Relaxed structures from a DFT study of SbCl3 adsorbed on hydroxylated α-Al2O3(0001), with 15.3 bridging OH per nm²

They can include metastable forms and reference structures, such as a clean host or a free molecule. Learned potentials proposed many of the starting structures, and made any amorphous part.

A slab (Al49Cl3H21O84Sb), relaxed in r2SCAN+rVV10 with the first 35 atoms held:
158
Lattice="12.5758 0 0 -6.2879 10.891 0 0 0 28" pbc="T T F"
Al 0.001 0 5
Al 8.085 1.556 5
Al 3.594 3.112 5
Al -0.897 4.668 5
Al 7.187 6.224 5
Al 2.696 7.78 5
Al -1.796 9.335 5
O 11.002 0.59 5.137
O 1.299 1.069 5.137
O 3.871 1.453 5.137
O 6.511 2.146 5.137
O 9.383 2.625 5.137
O -0.621 3.009 5.137
O 2.019 3.702 5.137
O 4.892 4.181 5.137
O 7.464 4.565 5.137
O -2.472 5.258 5.137
O 0.401 5.737 5.137
O 2.972 6.121 5.137
O 5.612 6.814 5.137
O -4.091 7.293 5.137
O -1.519 7.677 5.137
O 1.121 8.369 5.137
O 3.994 8.848 5.137
O 6.565 9.233 5.137
O -3.37 9.925 5.137
O -0.498 10.404 5.137
O 2.074 10.789 5.137
Al 5.391 1.038 6.002
Al 0.899 2.594 6.002
Al 8.984 4.149 6.002
Al 4.492 5.705 6.002
Al 0.001 7.261 6.002
Al -4.49 8.817 6.002
Al 3.594 10.373 6.002
Al 2.695 0.521 6.28
Al 10.778 2.075 6.279
Al 6.289 3.632 6.283
Al 1.799 5.187 6.279
Al -2.694 6.741 6.282
Al 5.39 8.297 6.282
Al 0.902 9.854 6.28
O 4.27 0.061 7.287
O 6.784 0.555 7.282
O 9.595 0.931 7.275
O -0.219 1.623 7.271
O 2.299 2.114 7.276
O 5.102 2.484 7.282
O 7.867 3.177 7.28
O 10.38 3.671 7.274
O 0.612 4.045 7.274
O 3.381 4.734 7.276
O 5.893 5.226 7.28
O 8.7 5.605 7.28
O -1.114 6.291 7.279
O 1.4 6.78 7.274
O 4.212 7.154 7.278
O 6.974 7.847 7.285
O -3.093 8.35 7.291
O -0.28 8.714 7.279
O 2.482 9.399 7.277
O 4.995 9.891 7.273
O -4.769 10.268 7.289
Al 12.568 0.002 8.139
Al -0.901 4.667 8.149
Al -1.784 9.335 8.14
Al 8.085 1.554 8.155
Al 3.591 3.116 8.152
Al 7.188 6.223 8.158
Al 2.701 7.774 8.152
Al 5.39 1.042 8.616
Al 0.892 2.608 8.603
Al 8.978 4.145 8.612
Al 4.495 5.703 8.617
Al 0.01 7.253 8.61
Al -4.493 8.822 8.622
Al 3.585 10.366 8.611
O 1.088 0.965 9.435
O 2.214 3.594 9.445
O -1.536 7.894 9.443
O 1.318 8.254 9.447
O 8.355 0.117 9.461
O 11.178 0.472 9.454
O 3.867 1.649 9.478
O 6.699 2.034 9.464
O 9.195 2.515 9.46
O -0.628 3.23 9.456
O 4.715 4.065 9.463
O 7.469 4.795 9.467
O -2.288 5.141 9.46
O 0.217 5.624 9.462
O 2.976 6.338 9.462
O 5.804 6.702 9.471
O 8.308 7.199 9.479
O 3.816 8.738 9.462
O 6.568 9.457 9.474
O -3.189 9.83 9.548
O -0.7 10.303 9.487
Al 2.627 0.557 10.35
Al 10.77 2.068 10.385
Al 6.304 3.631 10.405
Al 1.806 5.175 10.391
Al -2.691 6.723 10.38
Al 5.391 8.291 10.402
Al 0.924 9.846 10.397
Al 12.536 0.011 10.704
Al 8.059 1.571 10.732
Al 3.603 3.135 10.729
Al -0.915 4.673 10.72
Al 7.17 6.245 10.737
Al 2.678 7.79 10.723
Al -1.774 9.3 10.697
O 2.485 1.987 11.526
O -0.229 8.859 11.494
O 6.914 0.443 11.596
O 9.601 1.092 11.559
O -0.433 1.538 11.597
H 0.284 2.193 11.623
O 5.139 2.65 11.551
O 7.674 3.097 11.624
O 10.522 3.554 11.596
O 0.626 4.191 11.562
O 3.168 4.645 11.621
O 6.041 5.114 11.604
O 8.72 5.791 11.572
O -1.31 6.204 11.602
O 1.537 6.663 11.591
H -0.533 6.789 11.628
O 4.216 7.318 11.569
O 6.763 7.766 11.637
O 2.285 9.316 11.614
O 5.139 9.78 11.607
O -4.77 10.508 11.626
H 8.437 3.698 11.658
H 3.914 5.267 11.671
O -2.868 8.236 11.697
H 7.505 8.386 11.7
H 3.038 9.928 11.655
H 4.987 0.547 11.783
O -2.082 10.825 11.834
H -2.367 7.818 12.412
H -0.056 8.835 12.443
H 1.418 0.117 12.454
H 7.198 0.18 12.477
H 9.777 1.294 12.478
H 2.361 1.945 12.486
H 5.291 2.756 12.492
H -1.714 3.291 12.455
H 0.795 4.406 12.48
H 6.364 4.834 12.463
H 8.885 6.022 12.486
H 1.852 6.421 12.465
H 4.375 7.551 12.483
H 5.493 9.536 12.465
Sb -2.592 10.355 13.839
Cl 1.806 1.246 14.378
Cl 5.258 1.107 14.542
Cl -0.843 8.584 14.454

A slab (Al49Cl3H21O84Sb), relaxed in r2SCAN+rVV10 with the first 35 atoms held:
158
Lattice="12.5758 0 0 -6.2879 10.891 0 0 0 28" pbc="T T F"
Al 0.001 0 5
Al 8.085 1.556 5
Al 3.594 3.112 5
Al -0.897 4.668 5
Al 7.187 6.224 5
Al 2.696 7.78 5
Al -1.796 9.335 5
O 11.002 0.59 5.137
O 1.299 1.069 5.137
O 3.871 1.453 5.137
O 6.511 2.146 5.137
O 9.383 2.625 5.137
O -0.621 3.009 5.137
O 2.019 3.702 5.137
O 4.892 4.181 5.137
O 7.464 4.565 5.137
O -2.472 5.258 5.137
O 0.401 5.737 5.137
O 2.972 6.121 5.137
O 5.612 6.814 5.137
O -4.091 7.293 5.137
O -1.519 7.677 5.137
O 1.121 8.369 5.137
O 3.994 8.848 5.137
O 6.565 9.233 5.137
O -3.37 9.925 5.137
O -0.498 10.404 5.137
O 2.074 10.789 5.137
Al 5.391 1.038 6.002
Al 0.899 2.594 6.002
Al 8.984 4.149 6.002
Al 4.492 5.705 6.002
Al 0.001 7.261 6.002
Al -4.49 8.817 6.002
Al 3.594 10.373 6.002
Al 2.697 0.519 6.28
Al 10.779 2.075 6.281
Al 6.289 3.631 6.28
Al 1.798 5.188 6.282
Al -2.694 6.743 6.28
Al 5.39 8.298 6.281
Al 0.899 9.854 6.281
O 4.276 0.066 7.28
O 6.789 0.559 7.276
O 9.599 0.932 7.279
O -0.216 1.622 7.283
O 2.296 2.115 7.282
O 5.106 2.489 7.278
O 7.868 3.178 7.278
O 10.384 3.67 7.279
O 0.613 4.043 7.284
O 3.375 4.731 7.283
O 5.889 5.226 7.277
O 8.699 5.601 7.277
O -1.112 6.29 7.279
O 1.4 6.782 7.279
O 4.207 7.156 7.278
O 6.971 7.845 7.279
O -3.092 8.338 7.276
O -0.283 8.712 7.279
O 2.479 9.401 7.28
O 4.991 9.897 7.279
O -4.774 10.271 7.279
Al 8.085 1.555 8.15
Al -1.794 9.333 8.15
Al -6.287 10.889 8.147
Al 3.597 3.109 8.154
Al -0.9 4.67 8.151
Al 7.186 6.223 8.15
Al 2.697 7.779 8.152
Al 5.389 1.036 8.611
Al 0.895 2.595 8.609
Al 8.979 4.152 8.609
Al 4.489 5.706 8.612
Al 0 7.262 8.612
Al -4.492 8.816 8.61
Al 3.591 10.375 8.615
O 8.359 0.12 9.462
O 11.191 0.487 9.476
O 1.111 0.968 9.477
O 3.869 1.676 9.464
O 6.692 2.032 9.465
O 9.19 2.516 9.453
O -0.62 3.225 9.483
O 2.197 3.584 9.481
O 4.703 4.074 9.465
O 7.461 4.789 9.461
O -2.285 5.152 9.456
O 0.217 5.63 9.468
O 2.972 6.345 9.464
O 5.795 6.702 9.465
O 8.298 7.188 9.464
O -1.52 7.897 9.464
O 1.306 8.256 9.468
O 3.808 8.745 9.466
O 6.557 9.455 9.452
O -3.179 9.812 9.458
O -0.681 10.297 9.465
Al 2.706 0.513 10.383
Al 10.756 2.076 10.388
Al 6.288 3.628 10.387
Al 1.803 5.188 10.388
Al -2.696 6.74 10.387
Al 5.39 8.296 10.396
Al 0.902 9.852 10.391
Al 12.565 0.001 10.713
Al 8.06 1.574 10.722
Al 3.574 3.132 10.73
Al -0.92 4.691 10.721
Al 7.161 6.242 10.72
Al 2.675 7.803 10.724
Al -1.813 9.349 10.72
H 0.358 2.181 11.527
O -4.748 10.428 11.526
O 6.936 0.444 11.609
H 4.846 0.584 11.643
O 9.608 1.109 11.565
O 2.47 1.988 11.639
O 5.116 2.655 11.568
O 7.661 3.099 11.618
O 10.505 3.565 11.552
H 8.406 3.724 11.625
O 0.616 4.22 11.595
O 3.171 4.655 11.627
O 6.034 5.112 11.603
O 8.702 5.771 11.57
O -1.323 6.207 11.629
O 1.553 6.665 11.615
O 4.214 7.33 11.573
O 6.761 7.763 11.621
O -2.945 8.225 11.607
H 7.516 8.375 11.641
O -0.274 8.873 11.566
O 2.272 9.323 11.625
O 5.142 9.791 11.601
O -2.207 10.874 11.623
O -0.376 1.551 11.66
H 3.927 5.267 11.653
H -0.578 6.831 11.655
H 3.024 9.938 11.654
H 7.313 0.173 12.45
H 2.945 1.638 12.399
H 6.406 4.841 12.445
H 1.965 6.398 12.441
H -2.568 7.95 12.446
H 9.746 1.346 12.487
H 5.292 2.898 12.477
H 10.575 3.396 12.493
H 0.752 4.609 12.46
H 8.853 6.039 12.476
H 4.388 7.583 12.479
H -0.103 9.115 12.476
H 5.482 9.564 12.471
H -4.564 10.462 12.465
Sb 0.226 1.968 14.21
Cl -5.985 10.504 14.546
Cl 10.446 2.203 14.559
Cl 0.731 2.442 16.499

A slab (Al49Cl3H21O84Sb), relaxed in r2SCAN+rVV10 with the first 35 atoms held:
158
Lattice="12.5758 0 0 -6.2879 10.891 0 0 0 28" pbc="T T F"
Al 0.001 0 5
Al 8.085 1.556 5
Al 3.594 3.112 5
Al -0.897 4.668 5
Al 7.187 6.224 5
Al 2.696 7.78 5
Al -1.796 9.335 5
O 11.002 0.59 5.137
O 1.299 1.069 5.137
O 3.871 1.453 5.137
O 6.511 2.146 5.137
O 9.383 2.625 5.137
O -0.621 3.009 5.137
O 2.019 3.702 5.137
O 4.892 4.181 5.137
O 7.464 4.565 5.137
O -2.472 5.258 5.137
O 0.401 5.737 5.137
O 2.972 6.121 5.137
O 5.612 6.814 5.137
O -4.091 7.293 5.137
O -1.519 7.677 5.137
O 1.121 8.369 5.137
O 3.994 8.848 5.137
O 6.565 9.233 5.137
O -3.37 9.925 5.137
O -0.498 10.404 5.137
O 2.074 10.789 5.137
Al 5.391 1.038 6.002
Al 0.899 2.594 6.002
Al 8.984 4.149 6.002
Al 4.492 5.705 6.002
Al 0.001 7.261 6.002
Al -4.49 8.817 6.002
Al 3.594 10.373 6.002
Al 2.695 0.521 6.28
Al 10.778 2.075 6.278
Al 6.289 3.631 6.283
Al 1.799 5.187 6.279
Al -2.695 6.741 6.283
Al 5.39 8.297 6.282
Al 0.902 9.854 6.28
O 4.272 0.061 7.289
O 6.784 0.554 7.282
O 9.594 0.931 7.275
O -0.221 1.624 7.269
O 2.299 2.114 7.275
O 5.102 2.483 7.282
O 7.868 3.177 7.28
O 10.38 3.672 7.275
O 0.612 4.046 7.276
O 3.379 4.732 7.275
O 5.893 5.226 7.279
O 8.7 5.605 7.279
O -1.114 6.291 7.28
O 1.4 6.779 7.273
O 4.212 7.153 7.277
O 6.975 7.846 7.283
O -3.092 8.35 7.293
O -0.28 8.715 7.282
O 2.482 9.398 7.276
O 4.993 9.892 7.271
O -4.767 10.268 7.29
Al 12.565 0.001 8.139
Al 2.702 7.772 8.15
Al -1.784 9.335 8.148
Al 8.086 1.553 8.156
Al 3.59 3.116 8.152
Al -0.902 4.667 8.151
Al 7.189 6.223 8.156
Al 5.391 1.042 8.616
Al 0.888 2.611 8.599
Al 8.979 4.145 8.612
Al 4.496 5.701 8.616
Al 0.01 7.253 8.61
Al -4.492 8.822 8.621
Al 3.585 10.365 8.611
O 1.081 0.969 9.426
O -1.531 7.896 9.449
O 1.32 8.25 9.444
O 8.355 0.116 9.461
O 11.177 0.471 9.455
O 3.863 1.645 9.477
O 6.701 2.031 9.464
O 9.196 2.514 9.461
O -0.629 3.232 9.456
O 2.212 3.587 9.45
O 4.712 4.063 9.459
O 7.47 4.795 9.465
O -2.288 5.143 9.463
O 0.218 5.624 9.465
O 2.977 6.335 9.46
O 5.805 6.7 9.468
O 8.309 7.2 9.477
O 3.817 8.735 9.459
O 6.565 9.456 9.463
O -3.173 9.834 9.545
O -0.698 10.307 9.498
Al 2.61 0.556 10.325
Al 10.771 2.066 10.386
Al 6.305 3.632 10.399
Al 1.809 5.171 10.392
Al -2.691 6.728 10.378
Al 5.392 8.291 10.399
Al 0.925 9.838 10.39
Al 12.539 0.008 10.708
Al 8.058 1.567 10.735
Al 3.603 3.124 10.732
Al -0.914 4.675 10.723
Al 7.17 6.246 10.735
Al 2.682 7.786 10.72
Al -1.769 9.307 10.717
O 2.494 1.963 11.534
O 5.148 2.653 11.534
O -0.224 8.829 11.5
O 6.922 0.434 11.609
O 9.602 1.09 11.558
O -0.43 1.536 11.596
H 0.289 2.188 11.625
O 7.675 3.096 11.621
O -2.052 3.554 11.598
O 0.627 4.187 11.565
O 3.17 4.635 11.623
O 6.042 5.115 11.601
O 8.72 5.791 11.569
O -1.307 6.209 11.611
O 1.546 6.655 11.592
H -0.534 6.803 11.618
O 4.22 7.316 11.566
O 6.766 7.768 11.63
O 2.287 9.312 11.604
O 5.142 9.778 11.606
O -4.751 10.471 11.563
H 8.441 3.693 11.656
H 3.919 5.252 11.673
O -2.873 8.239 11.692
H 7.503 8.396 11.685
H 3.039 9.926 11.651
H 5.074 0.538 11.78
O -2.006 10.834 11.912
H -2.385 7.803 12.401
H 0.004 8.922 12.436
H 7.216 0.145 12.482
H 9.776 1.279 12.48
H 2.36 1.877 12.487
H 5.293 2.743 12.478
H -1.711 3.282 12.454
H 0.798 4.417 12.479
H 6.361 4.826 12.459
H 8.871 6.02 12.486
H 1.874 6.415 12.461
H 4.38 7.551 12.48
H 5.492 9.537 12.467
H -4.779 10.857 12.456
Sb -2.285 10.5 13.961
Cl 1.738 0.91 14.343
Cl 0.011 9.483 14.458
Cl 5.012 1.667 14.562
